Relaxed surfaces of RbNa2Li9Si12O30 (C2/m)

Miller indices refer to the conventional cell with roughly a = 15.1 Å, b = 9.0 Å, c = 10.0 Å, beta = 101.4°. A slab's termination, or an adsorbate's site, needn't be the most stable one. Unless it was free, the lattice is the bulk crystal's, which may come from another functional.

A (001) slab (36 Li, 8 Na, 120 O, 4 Rb and 48 Si atoms), relaxed in r2SCAN+rVV10:
216
Lattice="8.8098 0 0 0.394 15.4799 0 0 0 35.5425" pbc="T T F"
Rb 2.301 3.868 7.98
Na 2.434 9.12 8.814
Na 6.626 1.203 8.853
O 8.58 0.167 9.521
O 2.271 1.066 9.549
O 4.329 2.669 9.485
O 4.778 5.248 9.544
O 8.78 5.263 9.482
O 4.344 7.879 9.511
O 8.939 10.41 9.482
O 4.549 13.017 9.504
O 4.711 0.139 9.585
O 0.325 2.7 9.565
O 6.742 3.516 9.575
O 2.396 6.155 9.564
O 0.541 7.889 9.579
O 6.874 8.697 9.581
O 4.904 10.401 9.566
O 2.534 11.273 9.592
O 0.626 13.037 9.586
O 7.013 13.984 9.564
Si 0.792 1.254 10.214
Si 3.743 1.295 10.214
Si 5.256 3.836 10.207
Si 8.217 3.903 10.209
Si 0.899 6.416 10.206
Si 3.888 6.457 10.203
Si 5.394 8.981 10.197
Si 8.34 9.056 10.189
Si 1.035 11.586 10.196
Si 4.028 11.632 10.194
Si 5.514 14.129 10.196
Si 8.498 14.203 10.208
O 0.739 1.225 11.785
O 3.757 1.394 11.783
O 5.195 3.784 11.776
O 8.22 3.972 11.779
O 0.843 6.357 11.777
O 3.893 6.513 11.775
O 5.318 8.917 11.775
O 8.367 9.119 11.767
O 0.971 11.526 11.774
O 4.036 11.7 11.774
O 5.457 14.114 11.775
O 8.509 14.304 11.784
Li 6.905 8.604 12.84
Li 5.076 10.468 12.844
Li 8.236 10.828 12.839
Li 2.559 11.187 12.838
Li 0.742 13.055 12.847
Li 3.896 13.398 12.841
Li 4.818 0.152 12.861
Li 7.971 0.501 12.877
Li 2.304 0.862 12.873
Li 0.479 2.745 12.878
Li 3.627 3.086 12.884
Li 6.767 3.442 12.874
Li 4.95 5.316 12.867
Li 8.081 5.687 12.873
Li 2.428 6.02 12.869
Li 0.605 7.911 12.851
Li 3.763 8.251 12.861
Li 7.037 13.771 12.853
O 7.814 2.226 13.944
O 2.07 2.396 13.949
O 3.498 4.787 13.947
O 6.518 4.968 13.948
O 7.962 7.387 13.941
O 2.179 7.562 13.934
O 3.598 9.955 13.929
O 6.672 10.129 13.93
O 8.094 12.535 13.934
O 2.316 12.71 13.936
O 3.754 15.133 13.944
O 6.783 15.314 13.941
Si 2.001 2.345 15.523
Si 7.828 2.292 15.519
Si 3.504 4.874 15.52
Si 6.454 4.932 15.522
Si 2.127 7.52 15.509
Si 7.962 7.468 15.514
Si 3.619 10.03 15.502
Si 6.602 10.086 15.501
Si 8.105 12.614 15.506
Si 2.247 12.669 15.508
Si 3.755 15.204 15.518
Si 6.729 15.26 15.515
O 0.504 2.642 16.122
O 2.526 6.047 16.116
O 0.636 7.834 16.149
O 5.105 10.378 16.105
O 2.637 11.193 16.144
O 0.765 12.994 16.149
O 7.134 13.788 16.116
O 4.843 0.086 16.155
O 2.368 0.872 16.159
O 7.367 0.866 16.217
O 3.023 3.449 16.224
O 6.844 3.456 16.156
O 4.972 5.257 16.16
O 7.447 6.059 16.197
O 3.158 8.606 16.21
O 6.97 8.615 16.151
O 7.622 11.189 16.208
O 3.234 13.796 16.195
Na 5.103 7.478 17.73
Na 0.895 15.16 17.701
Na 4.902 2.346 17.841
Rb 0.597 4.888 17.78
Na 0.694 10.027 17.812
Rb 5.2 12.617 17.762
O 6.846 1.159 19.325
O 2.563 3.709 19.347
O 6.985 6.317 19.335
O 2.639 8.9 19.333
O 7.16 11.446 19.345
O 2.774 14.056 19.319
O 3.035 1.154 19.384
O 0.56 1.939 19.388
O 7.473 3.718 19.427
O 5.032 4.511 19.394
O 3.16 6.313 19.399
O 0.692 7.128 19.438
O 7.637 8.89 19.392
O 5.161 9.672 19.394
O 3.271 11.459 19.427
O 0.825 12.249 19.382
O 7.763 14.05 19.387
O 5.293 14.864 19.421
Si 7.878 2.245 20.028
Si 2.042 2.301 20.025
Si 3.55 4.837 20.034
Si 6.502 4.892 20.036
Si 8.005 7.42 20.041
Si 2.179 7.476 20.041
Si 3.67 9.986 20.034
Si 6.645 10.037 20.029
Si 2.293 12.632 20.022
Si 8.153 12.573 20.02
Si 3.796 15.16 20.02
Si 6.779 15.214 20.023
O 7.824 2.191 21.602
O 2.043 2.373 21.598
O 3.481 4.796 21.606
O 6.512 4.97 21.608
O 7.935 7.377 21.613
O 2.199 7.55 21.614
O 3.618 9.944 21.608
O 6.645 10.118 21.602
O 8.089 12.538 21.594
O 2.299 12.719 21.596
O 3.727 15.11 21.593
O 6.793 15.279 21.599
Li 3.099 1.163 22.67
Li 6.242 1.524 22.666
Li 0.585 1.874 22.682
Li 7.57 3.735 22.689
Li 1.901 4.108 22.702
Li 5.055 4.45 22.696
Li 3.238 6.318 22.705
Li 6.371 6.677 22.704
Li 0.721 7.037 22.699
Li 7.702 8.901 22.703
Li 2.034 9.255 22.682
Li 5.192 9.595 22.691
Li 3.369 11.486 22.673
Li 6.526 11.818 22.67
Li 0.847 12.189 22.676
Li 7.84 14.063 22.669
Li 2.17 14.419 22.658
Li 5.318 14.76 22.664
O 1.646 0.631 23.76
O 4.665 0.801 23.757
O 6.098 3.201 23.758
O 0.34 3.392 23.768
O 1.761 5.805 23.768
O 4.826 5.979 23.769
O 6.24 8.387 23.776
O 0.479 8.588 23.768
O 1.904 10.992 23.767
O 4.954 11.148 23.765
O 6.387 13.534 23.763
O 0.602 13.721 23.766
Si 1.66 0.73 25.328
Si 4.611 0.772 25.328
Si 6.109 3.302 25.335
Si 0.283 3.377 25.346
Si 1.769 5.873 25.348
Si 4.762 5.92 25.346
Si 0.403 8.524 25.346
Si 1.909 11.048 25.339
Si 4.898 11.089 25.337
Si 6.39 13.603 25.334
Si 0.541 13.67 25.335
Si 6.267 8.449 25.354
O 3.132 0.959 25.994
O 0.692 1.887 25.958
O 5.633 1.858 26.021
O 7.594 3.521 25.978
O 1.248 4.488 26.039
O 5.171 4.468 25.956
O 3.263 6.232 25.95
O 0.893 7.104 25.977
O 7.733 8.808 25.962
O 1.453 9.626 26.032
O 5.256 9.617 25.964
O 3.401 11.35 25.979
O 1.019 12.257 25.998
O 7.865 13.99 25.967
O 5.472 14.806 25.978
O 5.668 7.095 26.06
O 5.827 12.243 26.061
O 1.468 14.836 26.058
Na 7.587 0.823 26.689
Na 3.363 8.386 26.729
Rb 3.496 13.638 27.563

A (311) slab (27 Li, 6 Na, 90 O, 3 Rb and 36 Si atoms), relaxed in r2SCAN+rVV10 with the first 54 atoms held:
162
Lattice="13.471 0 0 5.5563 13.3093 0 0 0 25.8974" pbc="T T F"
O 2.945 1.321 11.686
Si 1.505 2.137 11.698
O 13.778 5.794 11.74
Si 12.335 6.589 11.691
O 11.14 10.198 11.691
Si 9.691 11.007 11.685
Li 12.139 1.009 11.876
Li 9.498 5.454 11.876
Li 6.856 9.883 11.869
O 7.174 2.052 12.036
O 4.519 6.44 12.055
O 15.354 10.883 12.057
O 9.368 3.601 12.217
O 1.853 3.666 12.218
O 6.713 8.031 12.205
O 12.69 8.106 12.221
O 10 12.527 12.218
O 17.562 12.453 12.197
O 13.872 1.399 12.546
O 11.228 5.84 12.524
O 8.589 10.255 12.522
Si 3.458 0.333 12.91
Na 4.539 3.895 12.947
Si 14.307 4.768 12.915
Li 8.587 8.277 12.944
Si 11.657 9.192 12.905
Li 5.954 12.721 12.949
Rb 12.689 12.721 12.949
Si 8.166 2.941 12.992
Li 11.235 3.857 12.953
Si 5.516 7.366 12.982
Na 15.283 8.238 12.951
Si 16.365 11.8 12.988
O 11.234 1.878 13.375
O 8.595 6.293 13.373
O 5.951 10.735 13.352
O 7.132 4.027 13.676
O 13.11 4.102 13.692
O 4.499 8.467 13.68
O 10.454 8.532 13.68
O 15.379 12.915 13.679
O 7.817 12.99 13.7
O 4.469 1.25 13.841
O 15.303 5.693 13.842
O 12.648 10.081 13.862
Li 12.966 2.25 14.028
Li 10.325 6.679 14.022
Li 7.683 11.124 14.022
Si 10.132 1.126 14.212
O 8.683 1.935 14.207
Si 7.488 5.544 14.206
O 6.045 6.339 14.158
Si 4.846 9.997 14.199
O 16.878 10.812 14.212
O 12.878 2.269 8.023
O 10.247 6.714 8.006
O 7.668 11.198 7.983
Li 8.209 1.927 8.095
Li 16.488 10.759 8.098
O 8.027 0.16 8.23
Li 5.583 6.348 8.164
O 4.869 10.898 8.214
O 10.057 2.092 8.434
O 5.427 4.584 8.374
O 16.292 9.004 8.357
O 7.424 6.579 8.462
Rb 14.638 4.833 8.569
O 14.059 7.471 8.637
Li 9.746 0.118 8.71
O 3.383 2.807 8.742
Li 4.545 8.99 8.701
Si 6.204 11.499 8.723
O 11.625 11.602 8.747
Si 11.452 2.657 8.82
Li 7.15 4.6 8.767
Si 8.839 7.127 8.816
Na 12.344 9.44 8.972
O 11.317 4.296 9.131
O 8.729 8.765 9.12
Si 12.575 12.744 9.232
O 5.948 13.111 9.153
Si 13.457 1.382 9.308
Si 4.362 3.88 9.329
Si 10.845 5.863 9.299
Si 15.17 8.359 9.285
Si 8.238 10.32 9.27
Na 3.934 0.74 9.396
O 7.631 2.966 9.579
O 4.962 7.392 9.611
O 15.945 11.834 9.578
O 6.167 0.722 10.014
O 14.379 9.658 10.034
O 6.741 10.524 10.035
O 12.009 1.679 10.114
O 1.094 2.191 10.108
O 3.51 5.15 10.06
O 9.393 6.136 10.106
O 11.942 6.683 10.103
O 9.273 11.181 10.113
Li 9.238 2.957 10.396
Li 6.591 7.415 10.376
Li 17.539 11.944 10.382
Si 6.542 2.235 10.513
Si 3.859 6.664 10.535
Si 14.81 11.144 10.496
O 13.54 12.146 10.511
O 15.983 7.591 10.609
O 5.214 3.175 10.655
O 14.609 8.958 15.243
O 3.839 4.542 15.288
Si 5.013 0.989 15.402
Si 2.493 5.469 15.362
Si 13.28 9.899 15.384
O 11.839 13.296 15.386
Li 2.283 0.189 15.515
Li 13.231 4.718 15.521
Li 10.585 9.176 15.501
O 10.549 0.952 15.784
O 7.881 5.45 15.794
O 10.429 5.997 15.791
O 16.313 6.983 15.838
O 5.257 9.942 15.789
O 7.814 10.454 15.783
O 13.081 1.609 15.863
O 5.443 2.476 15.863
O 13.656 11.411 15.883
O 3.877 0.299 16.32
O 14.86 4.741 16.286
O 12.191 9.167 16.318
Na 15.889 11.393 16.501
Si 11.585 1.813 16.628
Si 4.652 3.774 16.612
Si 8.977 6.27 16.598
Si 15.461 8.254 16.568
Si 6.366 10.751 16.59
O 5.96 12.331 16.744
Si 12.804 12.699 16.665
O 11.093 3.368 16.777
O 8.506 7.837 16.767
Na 7.479 2.693 16.926
Si 10.983 5.006 17.082
Li 12.672 7.533 17.13
Si 8.371 9.476 17.077
O 8.197 0.531 17.15
Si 13.619 0.634 17.174
Li 1.806 3.144 17.197
O 16.439 9.326 17.156
Li 10.076 12.015 17.187
O 5.764 4.662 17.26
Rb 5.184 7.3 17.329
O 12.398 5.554 17.435
O 3.53 3.13 17.541
O 14.395 7.55 17.524
O 9.765 10.042 17.463
O 1.483 1.235 17.684
Li 14.24 5.785 17.733
O 11.796 11.973 17.667
Li 3.335 1.374 17.8
Li 11.614 10.206 17.803
O 12.155 0.935 17.914
O 9.575 5.419 17.892
O 6.945 9.864 17.875

A (110) slab (18 Li, 4 Na, 60 O, 2 Rb and 24 Si atoms), relaxed in r2SCAN+rVV10 with the first 47 atoms held:
108
Lattice="8.8098 0 0 -1.7034 9.8733 0 0 0 31.0807" pbc="T T F"
O 6.382 5.938 12.588
O 4.839 8.169 12.557
O 3.353 5.929 12.769
Si 6.33 7.499 12.799
Si 3.355 7.502 12.853
Na 0.497 9.686 13.095
Si 8.094 2.117 13.298
Si 5.11 2.112 13.352
O 8.112 3.69 13.391
O 6.607 1.483 13.585
O 5.041 3.672 13.559
Li 6.636 4.709 14.012
O 6.732 7.946 14.326
O 2.836 8.035 14.324
O 4.089 1.3 14.378
O 0.268 1.36 14.388
Li 3.48 4.677 14.362
Li 0.347 4.635 14.716
O 0.365 7.908 15.119
O 1.915 5.681 15.176
O 7.7 5.654 15.353
Si -1.103 7.227 15.432
Si 1.847 7.241 15.376
Rb 4.806 9.476 15.649
Si 0.657 1.838 15.922
Si 3.608 1.853 15.867
O 3.615 3.426 15.945
O 0.59 3.399 16.122
O 2.14 1.172 16.179
Li 2.157 4.445 16.582
Li 7.835 4.402 16.936
O 2.237 7.72 16.91
O 7.225 7.78 16.92
O 8.478 1.044 16.975
O 4.582 1.134 16.972
Li 4.678 4.371 17.287
O 6.273 5.408 17.739
O 4.707 7.597 17.713
O 3.202 5.389 17.908
Si 6.204 6.968 17.946
Si 3.221 6.962 18
Na 0.304 9.267 18.203
Si 7.959 1.578 18.445
Si 4.985 1.581 18.5
O 7.961 3.15 18.529
O 6.476 0.911 18.741
O 4.933 3.141 18.71
Rb 2.6 0.432 7.925
O -0.413 4.584 8.029
O 4.995 5.286 8.545
Li 6.771 6.206 8.665
Li 3.827 6.816 8.809
O 4.389 2.443 9.125
O -0.09 2.012 9.208
Si 8.136 3.618 9.214
Li 0.656 5.733 9.156
O 6.709 8.193 9.191
O 3.072 8.83 9.278
Si 5.089 3.981 9.396
O 6.615 3.576 9.826
O 2.219 6.448 9.809
O 0.48 8.553 9.992
Si 2.046 8.019 10.191
Na 5.087 9.462 10.21
O -0.764 6.227 10.251
Si -0.999 7.81 10.278
O 0.371 3.879 10.582
O 2.246 1.935 10.7
Si 0.65 2.258 10.662
Si 3.801 2.403 10.676
O 4.096 4.042 10.798
Li 2.54 5.301 11.211
O -0.127 1.524 11.849
O 4.609 1.626 11.815
Li 7.886 5.057 11.804
O 2.303 8.223 11.812
O 7.372 8.314 11.805
Li 4.868 4.984 12.316
Li 6.465 4.096 19.045
O 3.872 0.767 19.384
O 0.251 0.852 19.393
O 6.761 7.45 19.424
O 2.544 7.539 19.382
Li 3.492 3.998 19.633
Li 0.051 3.784 20.175
O 7.299 5.071 20.462
O 2.05 5.203 20.672
Si 7.507 6.727 20.669
Si 1.83 6.842 20.656
O 0.248 7.193 20.655
Si 3.438 1.192 20.972
O 3.175 2.775 20.995
Si 0.435 0.965 21.074
O 1.991 0.412 21.213
O 4.668 5.326 21.191
O 0.298 2.54 21.477
O 8.081 0.211 21.831
Si 6.188 5.049 21.787
O 4.594 0.857 22.006
Si 3.204 5.384 21.964
O 2.766 7.035 21.992
Na 4.407 9.112 21.997
O 6.726 6.628 22.108
Li 1.843 3.197 22.271
Li 7.425 2.138 22.366
Li 4.52 2.815 22.592
O 6.282 3.726 22.601
O 3.02 4.439 23.173

A (021) slab (27 Li, 6 Na, 90 O, 3 Rb and 36 Si atoms), relaxed in r2SCAN+rVV10 with the first 57 atoms held:
162
Lattice="12.1649 0 0 5.2046 13.4508 0 0 0 28.1762" pbc="T T F"
Li 12.847 4.321 12.043
Li 10.528 8.795 12.041
Li 8.208 13.268 12.039
Si 10.63 2.022 12.273
Si 8.318 6.496 12.263
Si 5.988 10.969 12.273
O 8.278 4.854 12.447
O 5.959 9.332 12.444
O 10.615 0.396 12.486
O 11.91 2.725 12.86
O 9.606 7.184 12.857
O 7.266 11.673 12.868
O 9.22 2.493 12.983
O 6.935 7.017 12.977
O 4.58 11.467 12.983
O 5.388 1.85 13.438
O 3.032 6.38 13.433
O 12.916 10.812 13.438
Si 8.894 3.946 13.684
Si 6.571 8.448 13.692
Si 16.418 12.918 13.701
O 2.907 0.879 13.758
Li 1.134 1.702 13.782
O 12.747 5.377 13.773
Li 10.983 6.183 13.774
O 10.419 9.872 13.754
Li 8.66 10.676 13.775
Na 7.699 0.572 14.109
Rb 5.352 5.001 14.087
Na 15.17 9.43 14.065
O 0.285 0.13 14.42
Li 11.886 3.819 14.4
O 10.121 4.624 14.401
Li 9.57 8.299 14.393
O 7.797 9.123 14.416
Li 7.249 12.776 14.399
Si 4.133 1.554 14.482
Si 13.975 6.055 14.49
Si 11.656 10.534 14.473
O 7.672 3.622 14.741
O 5.316 8.152 14.736
O 15.157 12.641 14.736
O 3.769 2.984 15.197
O 13.649 7.508 15.191
O 11.329 11.985 15.192
O 1.098 2.817 15.317
O 10.959 7.276 15.314
O 8.643 11.78 15.307
O 4.745 0.669 15.73
O 2.426 5.147 15.727
O 12.254 9.606 15.688
Si 2.386 3.506 15.911
Si 12.239 7.98 15.902
Si 9.92 12.484 15.901
Li 12.341 1.207 16.133
Li 10.021 5.68 16.131
Li 7.701 10.184 16.136
Li 11.181 11.979 8.116
O 8.887 7.831 8.213
O 10.861 3.569 8.304
O 12.747 5.767 8.286
O 10.314 10.385 8.338
O 2.859 1.265 8.463
O 6.512 12.439 8.493
Si 1.517 0.557 8.631
Si 9.228 9.356 8.812
Si 11.588 4.964 8.921
O 12.34 1.348 8.996
O 7.75 10.022 9.099
O 8.371 0.715 9.473
Si 11.47 2.654 9.515
O 3.627 4.276 9.549
Li 2.004 4.958 9.471
O 10.362 5.864 9.535
Li 13.275 7.078 9.502
Si 9.338 7.104 9.624
Li 11.772 9.54 9.643
Rb 15.657 12.39 9.553
O 11.125 13.051 9.583
Li 4.219 0.319 9.656
Li 3.381 2.559 9.713
O 6.263 5 9.715
O 13.405 8.811 9.658
O 3.881 9.533 9.703
Si 7.239 11.456 9.682
Na 7.749 3.329 9.867
O 12.337 3.924 10.111
Na 5.514 8.062 10.166
O 9.952 8.565 10.165
O 8.428 12.296 10.297
Si 7.143 0.343 10.366
Si 4.866 4.834 10.394
Li 10.262 11.624 10.424
Si 14.688 9.335 10.462
O 10.457 2.193 10.648
O 8.158 6.772 10.656
O 5.969 11.25 10.662
O 3.936 1.419 11.145
O 6.568 1.741 11.092
O 13.863 5.995 11.061
O 4.367 6.268 11.172
O 11.502 10.51 11.21
O 14.205 10.77 11.196
O 5.006 3.783 11.729
O 12.674 12.854 11.744
Si 5.176 2.179 11.81
Si 2.916 6.711 11.8
O 14.947 8.342 11.819
Si 12.787 11.216 11.836
Si 5.512 7.877 16.346
Si 15.299 12.266 16.33
Si 7.758 3.33 16.361
O 7.854 1.71 16.461
O 5.68 6.257 16.501
O 15.393 10.629 16.477
O 6.291 3.782 17.025
O 6.765 8.591 17.038
O 13.9 12.746 16.996
O 16.586 12.953 16.982
O 8.92 4.098 17.147
O 4.126 8.285 17.09
O 2.536 3.319 17.547
O 12.453 7.777 17.531
O 9.931 12.257 17.533
Li 5.657 11.767 17.632
Si 8.224 0.696 17.777
Na 5.297 1.704 17.782
Si 5.822 5.197 17.752
Na 2.8 6.559 17.801
Si 15.721 9.683 17.837
O 7.491 11.145 17.897
O 0.774 1.455 18.017
O 10.504 6.118 18.095
Li 7.442 7.436 18.321
Li 11.131 0.485 18.53
O 9.522 1.258 18.528
Li 6.495 9.674 18.541
Rb 12.415 11.042 18.471
Si 8.664 12.013 18.504
O 6.91 0.445 18.6
Si 1.352 2.925 18.554
Li 9.625 2.986 18.62
O 4.499 5.138 18.636
O 4.807 10.4 18.607
O 12.449 4.133 18.666
Li 8.673 5.073 18.737
Si 11.422 7.367 18.666
O 14.501 9.322 18.744
O 6.971 5.742 18.79
O 8.142 13.434 19.11
O 10.576 8.694 19.169
Si 11.247 5.067 19.278
Si 1.473 0.678 19.389
Si 9.214 9.453 19.52
O 7.904 8.674 19.674
O 9.389 11.02 19.696
O 10.064 4.29 19.91
O 12 6.445 19.891
O 5.576 13.146 19.91
O 1.822 2.214 19.97
Li 4.698 11.555 20
Li 5.55 5.589 20.05

A (110) slab (36 Li, 8 Na, 120 O, 4 Rb and 48 Si atoms), relaxed in r2SCAN+rVV10 with the first 94 atoms held:
216
Lattice="10.0192 0 0 2.9956 17.3632 0 0 0 31.2982" pbc="T T F"
O 6.264 1.383 12.588
O 8.725 2.524 12.557
O 7.762 10.065 12.588
O 10.223 11.206 12.557
Si 7.811 1.169 12.799
O 6.77 4.369 12.769
Si 9.309 9.851 12.799
O 8.268 13.05 12.769
Si 8.32 4.1 12.853
Si 9.817 12.782 12.853
Na 10.958 6.545 13.095
Na 12.456 15.227 13.095
Si 2.208 0.346 13.298
Si 3.706 9.027 13.298
O 3.755 0.06 13.391
Si 2.71 3.286 13.352
O 5.253 8.742 13.391
Si 4.208 11.968 13.352
O 1.836 1.918 13.585
O 4.259 3.09 13.559
O 3.334 10.6 13.585
O 5.757 11.771 13.559
Li 5.01 1.342 14.012
Li 6.507 10.023 14.012
O 8.183 0.697 14.326
O 8.934 4.52 14.324
O 9.681 9.378 14.326
O 10.431 13.202 14.324
O 2.083 4.431 14.378
Li 5.516 4.457 14.362
O 2.792 8.187 14.388
O 3.581 13.112 14.378
Li 7.013 13.139 14.362
O 4.29 16.868 14.388
Li 6.006 7.551 14.716
Li 7.504 16.233 14.716
O 9.228 6.978 15.119
O 10.726 15.66 15.119
O 6.77 5.829 15.176
O 8.268 14.511 15.176
O 5.76 0.133 15.353
Si 8.32 5.63 15.376
Si 8.807 8.54 15.432
O 7.258 8.814 15.353
Si 9.817 14.312 15.376
Si 10.305 17.222 15.432
Rb 10.019 2.335 15.649
Rb 11.517 11.017 15.649
O 4.259 4.537 15.945
Si 2.71 4.811 15.867
Si 3.197 7.721 15.922
O 5.757 13.219 15.945
Si 4.208 13.493 15.867
Si 4.695 16.403 15.922
O 4.747 7.522 16.122
O 6.244 16.204 16.122
O 2.289 6.374 16.179
O 3.786 15.055 16.179
Li 5.511 5.8 16.582
Li 7.009 14.482 16.582
Li 4.504 0.212 16.936
O 7.936 0.239 16.92
O 8.725 5.165 16.91
Li 6.001 8.894 16.936
O 9.434 8.921 16.92
O 10.223 13.846 16.91
O 1.086 0.149 16.975
O 1.836 3.973 16.972
O 2.583 8.831 16.975
O 3.334 12.655 16.972
Li 5.01 3.328 17.287
Li 6.507 12.01 17.287
O 5.76 1.58 17.739
O 8.183 2.751 17.713
O 7.258 10.262 17.739
O 9.681 11.433 17.713
Si 7.309 1.383 17.946
O 6.264 4.61 17.908
Si 8.807 10.065 17.946
O 7.762 13.291 17.908
Si 7.811 4.324 18
Si 9.309 13.006 18
Na 10.578 6.806 18.203
Na 12.076 15.488 18.203
Si 1.699 0.57 18.445
Si 3.197 9.251 18.445
O 3.249 0.301 18.529
Si 2.208 3.501 18.5
O 4.747 8.983 18.529
Si 3.706 12.182 18.5
O 1.294 2.145 18.741
O 3.755 3.287 18.71
O 2.792 10.827 18.741
O 5.253 11.968 18.71
Rb 2.982 14.735 7.88
O 6.102 8.455 8.088
O 7.607 16.931 8.064
O 5.899 2.815 8.633
O 7.356 11.533 8.594
Li 6.545 0.962 8.696
Li 7.911 9.589 8.665
Li 7.595 3.809 8.851
Li 9.112 12.246 8.909
Li 7.065 7.083 9.098
O 4.642 12.579 9.147
Li 8.634 15.669 9.083
O 8.49 0.567 9.191
O 3.134 3.781 9.163
Si 3.746 0.009 9.269
O 3.494 8.588 9.285
Si 5.188 8.789 9.292
O 9.88 9.438 9.269
O 11.342 12.79 9.337
O 5.036 17.16 9.251
O 9.557 4.054 9.38
Si 4.579 2.948 9.458
Si 6.066 11.672 9.45
Na 11.761 10.553 9.639
Na 10.172 1.989 9.653
O 7.474 5.458 9.833
O 9.069 13.99 9.791
O 4.021 1.472 9.959
O 9.86 6.758 10.023
O 5.446 10.261 10.001
O 11.415 15.382 10.039
Si 9.059 5.316 10.2
Si 10.639 13.919 10.208
Si 9.368 8.325 10.295
O 7.763 8.358 10.276
O 9.304 16.975 10.262
Si 10.906 16.954 10.303
Si 3.183 4.522 10.631
O 5.226 7.64 10.586
Si 3.574 7.651 10.639
O 6.754 16.261 10.617
O 3.008 6.132 10.656
Si 4.694 13.223 10.668
O 4.466 14.831 10.659
Si 5.109 16.326 10.666
O 4.77 3.989 10.813
O 6.276 12.709 10.815
Li 6.276 5.317 11.185
Li 7.823 13.981 11.159
Li 5.159 0.093 11.721
Li 6.652 8.742 11.747
O 2.327 3.888 11.844
O 3.821 12.582 11.849
O 9.197 5.058 11.858
O 3.013 8.493 11.892
O 9.914 8.649 11.858
O 10.73 13.701 11.854
O 4.52 17.185 11.882
O 11.421 17.324 11.854
Li 5.582 3.055 12.285
Li 7.079 11.72 12.285
Li 4.438 1.631 19.014
Li 5.935 10.297 19.013
O 7.696 0.769 19.449
O 1.603 4.703 19.441
O 8.504 4.859 19.407
O 2.32 8.293 19.44
O 3.091 13.39 19.444
O 9.992 13.53 19.416
O 3.782 17.013 19.444
O 9.19 9.463 19.454
Li 4.865 4.61 19.551
Li 6.358 13.258 19.577
Li 5.241 8.034 20.113
Li 6.69 16.734 20.139
O 5.241 0.642 20.484
O 6.747 9.362 20.485
Si 6.823 0.128 20.63
O 8.509 7.219 20.643
Si 9.403 14.389 20.632
O 10.046 15.884 20.639
O 6.291 5.711 20.712
Si 7.942 5.7 20.659
Si 8.334 8.83 20.667
O 7.759 14.454 20.682
Si 2.149 5.026 21.003
O 3.754 4.994 21.023
O 5.208 13.74 21.036
Si 3.607 13.761 20.995
Si 2.458 8.036 21.098
Si 3.873 16.796 21.09
O 6.071 3.091 21.297
O 1.657 6.593 21.275
O 7.496 11.879 21.339
O 3.098 15.333 21.259
O 4.043 7.894 21.465
O 5.443 16.724 21.507
Na 11.364 11.363 21.645
Na 9.775 2.799 21.659
Si 5.451 1.68 21.848
Si 6.938 10.403 21.84
O 1.96 9.298 21.918
O 0.175 0.562 21.961
O 1.637 3.913 22.029
Si 6.329 4.562 22.006
O 8.023 4.763 22.013
Si 7.771 13.342 22.029
O 9.477 13.555 22.048
O 8.383 9.57 22.135
O 3.027 12.784 22.107
O 6.875 0.772 22.151
Li 4.452 6.268 22.201
Li 5.879 15.046 22.216
Li 2.405 1.105 22.389
Li 3.922 9.543 22.447
Li 3.606 3.762 22.633
Li 4.972 12.389 22.603
O 4.161 1.818 22.704
O 5.618 10.536 22.665
O 5.415 4.896 23.21
O 6.906 13.783 23.234
Rb 11.53 15.98 23.418
